Relaxed surfaces of La4O13Al4Si12Ge6 (Immm)

Miller indices refer to the conventional cell with roughly a = 7.7 Å, b = 3.8 Å, c = 84.1 Å. A slab's termination, or an adsorbate's site, needn't be the most stable one. Unless it was free, the lattice is the bulk crystal's, which may come from another functional.

A (103) slab (16 Al, 24 Ge, 16 La, 52 O and 48 Si atoms), relaxed in r2SCAN with the first 68 atoms held:
156
Lattice="3.843 0 0 1.9215 43.1683 0 0 0 30.227" pbc="T T F"
Ge 3.843 21.099 12.132
Al 1.922 42.882 12.093
O 3.843 42.879 12.078
Si 3.843 11.054 12.198
Si 3.843 28.303 12.156
La 1.922 5.708 12.408
Ge 1.922 12.486 12.413
Si 1.922 19.749 12.503
O 1.922 41.042 12.501
Si 3.843 32.94 12.833
O 3.843 3.899 12.905
O 3.843 39.231 12.967
Si 1.922 24.261 13.239
Si 1.922 31.61 13.199
Al 1.922 39.287 13.155
La 1.922 2.027 13.421
O 3.843 9.926 13.379
O 1.922 37.296 13.462
Si 3.843 15.612 13.642
Si 3.843 22.962 13.603
Al 3.843 7.935 13.686
O 3.843 0.155 13.936
O 1.922 7.992 13.875
Si 1.922 14.283 14.008
O 3.843 6.18 14.341
Si 3.843 27.473 14.338
Ge 3.843 34.736 14.428
La 3.843 41.515 14.434
Si 1.922 36.169 14.644
Al 3.843 4.341 14.748
Si 1.922 18.919 14.686
Ge 1.922 26.123 14.71
O 1.922 4.344 14.764
O 1.922 39.897 14.879
Ge 3.843 17.555 15.043
O 3.843 2.517 15.2
La 1.922 10.012 15.184
Ge 1.922 30.658 15.398
O 3.843 8.58 15.578
Al 3.843 0.719 15.745
O 1.922 0.724 15.76
Ge 3.843 22.088 15.821
Si 3.843 29.303 15.788
La 1.922 6.599 16.123
Si 1.922 20.719 16.197
Ge 1.922 13.555 16.298
O 1.922 42.098 16.337
O 3.843 4.79 16.621
Si 3.843 33.728 16.577
Al 1.922 40.255 16.672
O 3.843 10.862 16.778
Si 1.922 25.276 16.927
Si 1.922 32.461 16.926
O 3.843 40.303 16.863
Si 1.922 36.814 16.99
La 1.922 3.04 17.103
Si 3.843 12.435 17.216
O 1.922 8.946 17.342
Si 3.843 16.789 17.279
Si 3.843 23.974 17.279
O 1.922 38.388 17.428
Al 3.843 8.994 17.533
O 3.843 1.291 17.584
Si 1.922 15.522 17.628
O 3.843 7.151 17.869
Ge 3.843 35.694 17.908
Si 3.843 28.53 18.008
La 3.843 42.65 18.082
Ge 1.922 28.346 7.463
O 3.843 6.779 7.975
O 3.843 0.447 8.057
La 1.922 8.179 8.052
Al 1.922 41.872 8.526
O 3.843 41.855 8.535
Ge 1.922 11.36 8.62
Si 3.843 31.297 8.638
Si 1.922 18.504 8.73
Si 3.843 27.61 8.67
O 1.922 40.089 8.931
La 1.922 4.606 8.976
O 3.843 3.14 9.143
Ge 3.843 19.844 9.074
La 1.922 0.945 9.314
Si 1.922 30.068 9.265
Si 1.922 23.307 9.392
O 3.843 8.823 9.543
O 3.843 37.997 9.472
Al 1.922 38.478 9.464
Si 3.843 22.079 9.835
Si 3.843 10.477 9.878
O 1.922 6.953 9.977
Si 1.922 13.288 10.033
Si 3.843 14.563 10.108
Al 3.843 7.082 10.258
Ge 3.843 33.012 10.305
Si 1.922 34.316 10.305
O 1.922 42.347 10.314
O 3.843 5.264 10.511
Si 3.843 26.472 10.69
La 3.843 40.735 10.73
O 1.922 35.823 10.774
Si 1.922 17.897 11.008
Ge 1.922 25.096 10.964
Al 3.843 3.32 11.091
O 1.922 3.486 11.051
O 1.922 38.608 11.244
Ge 3.843 16.528 11.424
O 3.843 1.584 11.616
Ge 1.922 29.662 11.681
La 3.843 37.152 11.766
O 3.843 7.36 11.993
Al 3.843 5.373 18.443
Ge 1.922 27.166 18.414
O 1.922 5.293 18.457
Si 1.922 20.03 18.453
O 1.922 40.646 18.647
Ge 3.843 18.651 18.795
O 3.843 3.536 18.95
La 3.843 39.233 19
O 3.843 9.41 19.245
Ge 1.922 31.709 19.182
O 1.922 1.716 19.44
Al 3.843 1.739 19.449
Si 3.843 12.955 19.623
Ge 3.843 23.192 19.566
Si 3.843 30.342 19.565
La 1.922 7.981 19.833
Ge 1.922 14.391 19.775
O 1.922 43.068 19.762
Si 1.922 21.836 19.954
Si 3.843 34.969 20.276
O 3.843 41.287 20.338
O 3.843 5.679 20.365
Si 1.922 33.679 20.525
Al 1.922 41.342 20.523
La 1.922 4.01 20.65
O 3.843 11.852 20.747
Si 1.922 26.242 20.721
Al 3.843 10.053 20.935
O 1.922 39.38 20.921
O 1.922 9.929 21.083
Si 1.922 16.293 21.148
Si 3.843 17.563 21.058
Si 3.843 25.009 21.086
O 3.843 2.255 21.31
Si 1.922 37.858 21.434
O 3.843 8.188 21.53
Ge 1.922 28.464 21.531
La 1.922 0.297 21.673
Ge 3.843 19.784 21.843
Al 3.843 6.528 21.926
Si 3.843 29.804 21.868
Ge 3.843 36.672 22.005
O 1.922 42.21 22.145
O 1.922 6.047 22.204
Si 1.922 21.102 22.203

A (105) slab (16 Al, 24 Ge, 16 La, 52 O and 48 Si atoms), relaxed in r2SCAN with the first 61 atoms held:
156
Lattice="3.843 0 0 1.9215 45.7913 0 0 0 29.3467" pbc="T T F"
Si 1.922 38.093 12.234
Si 3.843 16.628 12.34
Si 3.843 30.487 12.256
Si 3.843 34.981 12.324
O 1.922 39.717 12.413
La 3.843 44.029 12.374
O 3.843 2.415 12.629
La 1.922 6.655 12.714
Si 1.922 20.06 12.838
Si 1.922 15.375 12.915
Si 1.922 33.786 12.872
O 3.843 10.974 12.995
O 1.922 42.162 13.231
Ge 3.843 37.135 13.32
O 1.922 0.682 13.353
Al 3.843 0.688 13.368
Ge 3.843 18.772 13.41
Ge 3.843 23.37 13.449
O 3.843 4.95 13.496
Al 3.843 9.059 13.618
O 1.922 9.145 13.795
La 3.843 40.812 13.85
Si 1.922 22.08 14.04
Si 1.922 26.695 14.027
O 1.922 44.729 14.066
La 1.922 3.185 14.306
O 3.843 7.432 14.546
Si 3.843 25.466 14.585
Si 3.843 30.08 14.572
La 1.922 11.349 14.762
O 3.843 43.016 14.817
Al 1.922 43.102 14.994
O 3.843 1.42 15.116
Al 3.843 5.682 15.244
Ge 1.922 28.791 15.163
Ge 1.922 33.389 15.202
O 1.922 5.687 15.259
Ge 1.922 15.026 15.292
O 3.843 9.999 15.381
O 1.922 41.187 15.617
Si 3.843 18.375 15.74
Si 3.843 36.786 15.697
Si 3.843 32.101 15.774
La 3.843 45.506 15.898
O 3.843 3.954 15.983
La 1.922 8.132 16.238
O 3.843 12.444 16.199
Si 1.922 17.18 16.288
Si 1.922 35.532 16.272
Si 3.843 14.068 16.378
Si 1.922 21.674 16.356
O 1.922 43.981 16.597
O 1.922 2.275 16.825
Al 3.843 2.267 16.811
Ge 3.843 24.986 16.909
O 3.843 6.426 17.021
Ge 3.843 20.4 16.959
Ge 3.843 38.815 16.982
Si 1.922 40.263 16.965
O 1.922 10.644 17.064
Al 3.843 10.722 17.244
Ge 1.922 29.738 7.813
O 3.843 40.154 7.93
O 1.922 2.864 8.143
La 1.922 8.454 8.092
Ge 1.922 11.632 8.073
Ge 1.922 26.698 8.134
O 3.843 6.979 8.301
O 1.922 43.696 8.306
Al 1.922 39.775 8.413
Al 3.843 2.403 8.481
Si 3.843 28.377 8.805
O 1.922 38.072 8.788
La 3.843 42.469 8.89
O 3.843 0.845 9.137
Si 1.922 13.79 9.135
Si 1.922 18.459 9.06
Si 3.843 15.078 9.198
Si 1.922 31.96 9.187
Si 3.843 33.302 9.251
La 1.922 5.004 9.443
O 3.843 9.272 9.418
Si 3.843 10.969 9.47
O 1.922 40.929 9.7
Al 1.922 44.82 9.721
O 3.843 3.476 9.91
Ge 3.843 17.315 9.988
Ge 3.843 35.581 9.981
Si 1.922 37.034 9.994
O 3.843 44.929 9.989
O 1.922 7.486 10.162
Si 1.922 25.292 10.306
Al 3.843 7.605 10.353
Ge 3.843 21.768 10.37
Si 1.922 20.387 10.474
La 1.922 1.341 10.838
O 3.843 5.809 10.883
O 1.922 43.306 10.886
Si 3.843 24.061 10.979
Si 3.843 28.444 11.132
Al 1.922 41.531 11.4
O 3.843 0.03 11.613
Ge 1.922 13.38 11.582
O 3.843 41.553 11.595
O 1.922 4.158 11.726
Si 3.843 11.92 11.658
Ge 1.922 27.202 11.747
Ge 1.922 31.744 11.658
Al 3.843 4.086 11.832
O 3.843 8.147 12.043
Si 1.922 28.313 17.509
Si 1.922 23.727 17.552
La 1.922 4.74 17.696
O 3.843 0.588 17.758
O 3.843 8.923 17.845
Si 3.843 31.635 18.008
Si 3.843 27.087 18.088
Al 1.922 44.591 18.286
O 3.843 3.222 18.412
O 3.843 44.663 18.479
Si 3.843 15.125 18.634
Ge 1.922 16.606 18.615
Ge 1.922 30.4 18.612
O 1.922 7.146 18.708
Al 3.843 7.353 18.703
Ge 1.922 34.812 18.719
O 3.843 11.529 18.805
Si 1.922 41.125 19.152
O 1.922 42.784 19.154
Si 1.922 18.859 19.347
Si 3.843 20.195 19.434
Si 3.843 33.507 19.397
Si 3.843 38.316 19.411
La 1.922 1.353 19.532
Si 1.922 37.037 19.524
O 3.843 5.527 19.677
O 3.843 14.247 19.933
Si 1.922 23.363 19.887
La 1.922 10.238 20.003
Al 3.843 3.742 20.125
Al 3.843 12.483 20.343
O 1.922 44.978 20.312
O 1.922 4.01 20.369
Si 1.922 25.661 20.433
O 3.843 7.862 20.545
O 1.922 12.482 20.506
La 3.843 43.63 20.502
Ge 3.843 27.068 20.586
Ge 3.843 40.409 20.562
O 3.843 2.069 20.721
La 1.922 6.474 20.904
Ge 3.843 22.206 20.888
Si 1.922 30.669 20.985
O 3.843 10.883 21.247
Si 3.843 32.244 21.539
Si 3.843 29.375 21.82

A (107) slab (16 Al, 24 Ge, 16 La, 52 O and 48 Si atoms), relaxed in r2SCAN with the first 59 atoms held:
156
Lattice="3.843 0 0 1.9215 49.4656 0 0 0 28.1549" pbc="T T F"
Al 1.922 30.42 11.691
O 3.843 30.53 11.854
La 3.843 19.531 11.978
O 1.922 26.335 12.147
La 3.843 32.848 12.502
Ge 3.843 36.562 12.511
Si 1.922 39.942 12.485
O 1.922 15.267 12.622
Al 1.922 22.097 12.618
O 3.843 22.089 12.604
Si 3.843 43.295 12.632
Si 1.922 13.635 12.673
Ge 1.922 46.651 12.714
Si 1.922 0.534 12.83
O 1.922 28.939 12.839
Si 3.843 3.927 12.923
Ge 1.922 7.283 12.986
O 1.922 17.803 13.088
Si 3.843 10.565 13.198
La 3.843 24.701 13.197
Si 3.843 38.836 13.195
O 1.922 31.598 13.305
Ge 1.922 42.118 13.408
Si 3.843 45.474 13.471
O 1.922 20.462 13.555
Si 1.922 48.867 13.564
Ge 1.922 2.75 13.679
Si 1.922 35.766 13.721
Si 3.843 6.106 13.762
Al 1.922 27.304 13.775
O 3.843 27.312 13.789
O 1.922 34.134 13.771
Si 1.922 9.459 13.909
Ge 3.843 12.839 13.883
La 3.843 16.553 13.891
O 1.922 23.067 14.246
La 3.843 29.87 14.415
O 3.843 18.871 14.539
Al 1.922 18.981 14.702
O 1.922 25.698 14.749
O 3.843 32.473 14.88
Al 1.922 32.576 15.048
La 3.843 21.489 15.26
O 1.922 28.291 15.43
Ge 3.843 38.513 15.548
O 1.922 17.172 15.588
Al 1.922 24.144 15.806
O 3.843 24.153 15.818
Si 1.922 37.081 15.768
Si 1.922 41.863 15.79
Si 3.843 45.331 15.801
O 1.922 30.917 15.918
Ge 1.922 48.693 15.942
Si 1.922 2.6 16.048
Si 3.843 6.029 16.112
O 1.922 20.077 16.167
Ge 1.922 9.393 16.271
Si 3.843 12.826 16.285
La 3.843 26.764 16.41
O 1.922 18.487 7.966
O 3.843 14.991 8.101
La 3.843 25.714 8.274
O 3.843 28.374 8.261
O 1.922 21.542 8.501
Al 1.922 14.712 8.622
Al 1.922 28.534 8.749
La 3.843 17.414 8.766
O 1.922 24.508 8.843
Ge 3.843 34.438 8.962
Si 1.922 37.61 9.141
Ge 1.922 44.395 9.084
O 1.922 13.07 9.218
Al 1.922 19.834 9.191
Ge 1.922 5.138 9.361
O 1.922 26.913 9.394
O 3.843 19.897 9.456
La 3.843 22.192 9.651
O 1.922 15.983 9.79
Si 1.922 33.486 9.835
Si 3.843 41.206 9.928
Si 3.843 47.772 9.937
Ge 1.922 39.852 10.009
Si 3.843 1.941 10.115
Si 3.843 36.617 10.065
O 1.922 29.382 10.234
Si 1.922 46.537 10.24
Si 3.843 43.486 10.261
Ge 1.922 0.63 10.38
Si 3.843 8.596 10.358
Si 3.843 4.209 10.542
Si 1.922 7.291 10.522
O 3.843 25.453 10.541
Si 1.922 12.304 10.606
O 1.922 18.523 10.578
Al 1.922 25.197 10.632
Ge 3.843 10.895 10.808
O 1.922 32.171 10.789
O 1.922 21.141 11.035
La 3.843 27.906 11.265
Al 1.922 16.881 11.364
O 3.843 16.916 11.573
O 1.922 23.813 11.71
Si 3.843 40.731 16.517
O 1.922 33.499 16.582
Ge 1.922 44.151 16.595
Si 3.843 47.502 16.725
Si 3.843 1.491 16.826
Ge 1.922 4.841 16.885
Si 1.922 11.667 16.987
Si 1.922 16.378 17.012
O 1.922 22.649 17.045
O 3.843 29.33 17.034
Al 1.922 29.413 16.966
Si 3.843 8.22 17.078
O 1.922 25.406 17.246
O 1.922 36.371 17.237
Ge 3.843 14.962 17.329
La 3.843 32.35 17.476
Al 1.922 20.881 17.756
O 3.843 21.011 17.942
Al 1.922 34.616 18.137
O 3.843 34.598 18.083
O 1.922 27.843 18.223
La 3.843 23.492 18.645
O 1.922 30.249 18.736
O 1.922 19.222 18.83
Al 1.922 26.036 18.9
Si 1.922 17.567 19.049
O 1.922 32.929 19.047
Ge 3.843 41.184 18.953
Si 1.922 44.126 19.017
O 3.843 26.407 19.115
Si 3.843 47.774 19.127
La 3.843 36.721 19.184
Ge 3.843 1.275 19.259
Si 1.922 4.901 19.343
Ge 1.922 46.45 19.301
Ge 1.922 11.523 19.437
La 3.843 28.822 19.37
Si 1.922 39.963 19.442
Si 3.843 3.609 19.484
Si 3.843 7.902 19.451
Si 3.843 10.179 19.627
O 1.922 21.551 19.716
O 1.922 24.481 19.7
O 1.922 35.63 19.685
Si 3.843 14.82 19.78
O 1.922 38.429 19.769
Al 1.922 31.526 19.978
La 3.843 20.178 20.079
Si 3.843 43.291 20.115
Si 1.922 0.31 20.33
Si 1.922 13.687 20.425
O 3.843 31.13 20.402
Ge 1.922 6.976 20.59
Ge 3.843 17.075 20.586

A (001) slab (16 Al, 24 Ge, 16 La, 52 O and 48 Si atoms), relaxed in r2SCAN with the first 122 atoms held:
156
Lattice="7.6377 0 0 0 7.686 0 0 0 57.2603" pbc="T T F"
Si 3.819 1.922 12.249
Si 3.819 5.765 12.249
Si 0 1.922 12.483
Si 0 5.765 12.483
Si 3.819 0 13.628
Si 3.819 3.843 13.628
Si 0 0 13.798
Si 0 3.843 13.798
Ge 1.952 0 15.13
Ge 5.685 0 15.13
Ge 1.952 3.843 15.13
Ge 5.685 3.843 15.13
Si 1.935 1.922 16.54
Si 5.702 1.922 16.54
Si 1.935 5.765 16.54
Si 5.702 5.765 16.54
Si 0 1.922 17.875
Si 3.819 1.922 17.92
Si 0 5.765 17.875
Si 3.819 5.765 17.92
Ge 0 0 19.294
Ge 3.819 0 19.319
Ge 0 3.843 19.294
Ge 3.819 3.843 19.319
Si 1.907 0 20.725
Si 5.731 0 20.725
Si 1.907 3.843 20.725
Si 5.731 3.843 20.725
Si 1.912 1.922 22.074
Si 5.725 1.922 22.074
Si 1.912 5.765 22.074
Si 5.725 5.765 22.074
Ge 0 1.922 23.48
Ge 3.819 1.922 23.505
Ge 0 5.765 23.48
Ge 3.819 5.765 23.505
Si 0 0 24.879
Si 3.819 0 24.924
Si 0 3.843 24.879
Si 3.819 3.843 24.924
Si 1.884 0 26.259
Si 5.754 0 26.259
Si 1.884 3.843 26.259
Si 5.754 3.843 26.259
Ge 1.866 1.922 27.669
Ge 5.771 1.922 27.669
Ge 1.866 5.765 27.669
Ge 5.771 5.765 27.669
Si 3.819 1.922 29.001
Si 3.819 5.765 29.001
Si 0 1.922 29.171
Si 0 5.765 29.171
Si 3.819 0 30.316
Si 3.819 3.843 30.316
Si 0 0 30.55
Si 0 3.843 30.55
Ge 2.014 0 31.858
Ge 5.623 0 31.858
Ge 2.014 3.843 31.858
Ge 5.623 3.843 31.858
Si 2.602 1.922 33.182
Si 5.036 1.922 33.182
Si 2.602 5.765 33.182
Si 5.036 5.765 33.182
O 1.762 1.922 34.583
O 5.875 1.922 34.583
O 1.762 5.765 34.583
O 5.875 5.765 34.583
La 0 0 34.979
La 0 3.843 34.979
O 0 1.922 36.464
O 0 5.765 36.464
O 1.798 0 36.579
O 5.84 0 36.579
Al 1.995 1.922 36.584
Al 5.643 1.922 36.584
O 1.798 3.843 36.579
O 5.84 3.843 36.579
Al 1.995 5.765 36.584
Al 5.643 5.765 36.584
O 3.819 1.922 36.715
O 3.819 5.765 36.715
La 3.819 0 38.392
O 1.83 1.922 38.45
O 5.808 1.922 38.45
La 3.819 3.843 38.392
O 1.83 5.765 38.45
O 5.808 5.765 38.45
La 0 0 38.519
La 0 3.843 38.519
O 1.909 0 40.333
O 5.729 0 40.333
Al 1.925 1.922 40.331
O 3.819 1.922 40.268
Al 5.713 1.922 40.331
O 1.909 3.843 40.333
O 5.729 3.843 40.333
Al 1.925 5.765 40.331
O 3.819 5.765 40.268
Al 5.713 5.765 40.331
O 0 1.922 40.395
O 0 5.765 40.395
La 0 0 42.21
La 3.819 0 42.21
O 1.974 1.922 42.21
O 5.664 1.922 42.21
La 0 3.843 42.21
La 3.819 3.843 42.21
O 1.974 5.765 42.21
O 5.664 5.765 42.21
O 0 1.922 44.024
O 0 5.765 44.024
O 1.909 0 44.087
O 5.729 0 44.087
Al 1.925 1.922 44.088
Al 5.713 1.922 44.088
O 1.909 3.843 44.087
O 5.729 3.843 44.087
Al 1.925 5.765 44.088
Al 5.713 5.765 44.088
O 3.819 1.922 44.152
O 3.819 5.765 44.152
La 3.819 5.761 7.826
O 2.154 4.176 8.225
O 5.484 4.176 8.225
O 2.154 7.346 8.224
O 5.484 7.346 8.224
Si 1.249 3.905 9.523
Si 6.389 3.905 9.523
Si 1.249 7.618 9.522
Si 6.388 7.618 9.522
Ge 1.805 1.919 10.886
Ge 5.833 1.919 10.886
Ge 1.792 5.762 10.999
Ge 5.846 5.762 10.999
La 0 0 45.841
La 3.819 0 46.033
O 1.79 1.844 45.966
O 5.847 1.844 45.966
La 0 3.843 45.995
La 3.819 3.843 45.99
O 1.791 5.842 45.966
O 5.847 5.842 45.966
O 3.819 1.912 47.695
Al 1.966 1.996 47.749
Al 5.672 1.996 47.749
O 1.9 3.843 47.7
O 5.738 3.843 47.7
Al 1.966 5.69 47.749
Al 5.672 5.69 47.749
O 3.819 5.774 47.695
O 1.851 0 48.047
O 5.787 0 48.047
O 0 1.874 48.096
O 0 5.812 48.096
La 0 0 49.419
